Relaxed surfaces of W5Re2Ge2 (I4/mmm)

Miller indices refer to the conventional cell with roughly a = 3.2 Å, c = 27.1 Å. A slab's termination, or an adsorbate's site, needn't be the most stable one. Unless it was free, the lattice is the bulk crystal's, which may come from another functional.

A (001) slab (2 Ge, 2 Re and 5 W atoms), relaxed in r2SCAN:
9
Lattice="3.1877 0 0 0 3.1877 0 0 0 26.7153" pbc="T T F"
Ge 0 0 7.357
W 1.594 1.594 8.747
W 0 0 10.231
Re 1.594 1.594 11.82
W 0 0 13.358
Re 1.594 1.594 14.895
W 0 0 16.484
W 1.594 1.594 17.968
Ge 0 0 19.358
